Relaxed crystal structures

GdSbO2Br2 (P4mm), relaxed in r2SCAN+rVV10:
{"group": "P4mm", "cell": {"a": 3.846, "c": 7.946}, "sites": [["Gd", "1a", 0, 0, 0], ["Sb", "1b", 0.5, 0.5, 0.2985], ["O", "2c", 0.5, 0, 0.1556], ["Br", "1a", 0, 0, 0.5065], ["Br", "1b", 0.5, 0.5, 0.8151]]}

GdBrCl2 (C2/m), relaxed in r2SCAN+rVV10:
{"group": "C2/m", "cell": {"a": 6.923, "b": 12.408, "c": 6.402, "beta": 109.94}, "sites": [["Gd", "4g", 0, 0.1672, 0], ["Br", "4i", 0.2332, 0, 0.2689], ["Cl", "8j", 0.256, 0.3171, 0.2446]]}

GdIBrCl (P-1), relaxed in r2SCAN+rVV10:
{"group": "P-1", "cell": {"a": 7.33, "b": 7.466, "c": 6.716, "alpha": 96.54, "beta": 97.97, "gamma": 123.35}, "sites": [["Gd", "2i", 0.8286, 0.1658, 0.0013], ["I", "2i", 0.2342, 0.2258, 0.2779], ["Br", "2i", 0.9168, 0.5525, 0.2441], ["Cl", "2i", 0.5541, 0.9293, 0.2319]]}

GdIBrCl (P-1), relaxed in r2SCAN+D4:
{"group": "P-1", "cell": {"a": 7.365, "b": 7.513, "c": 6.824, "alpha": 96.72, "beta": 98.09, "gamma": 123.22}, "sites": [["Gd", "2i", 0.8285, 0.1662, 0.001], ["I", "2i", 0.2311, 0.2227, 0.2749], ["Br", "2i", 0.9216, 0.5537, 0.2416], ["Cl", "2i", 0.5556, 0.9321, 0.2277]]}

GdIBrCl (C2/m), relaxed in r2SCAN+rVV10:
{"group": "C2/m", "cell": {"a": 13.224, "b": 4.049, "c": 8.897, "beta": 87.6}, "sites": [["Gd", "4i", 0.2419, 0, 0.2585], ["I", "4i", 0.5672, 0, 0.2697], ["Cl", "4i", 0.1666, 0, 0.574], ["Br", "4i", 0.1538, 0, 0.9349]]}

GdIBrCl (Cmc21), relaxed in r2SCAN+rVV10:
{"group": "Cmc2_1", "cell": {"a": 4.041, "b": 13.448, "c": 8.879}, "sites": [["Gd", "4a", 0, 0.2414, 0.25], ["I", "4a", 0, 0.57, 0.2637], ["Cl", "4a", 0, 0.1708, 0.5727], ["Br", "4a", 0, 0.1522, 0.9321]]}
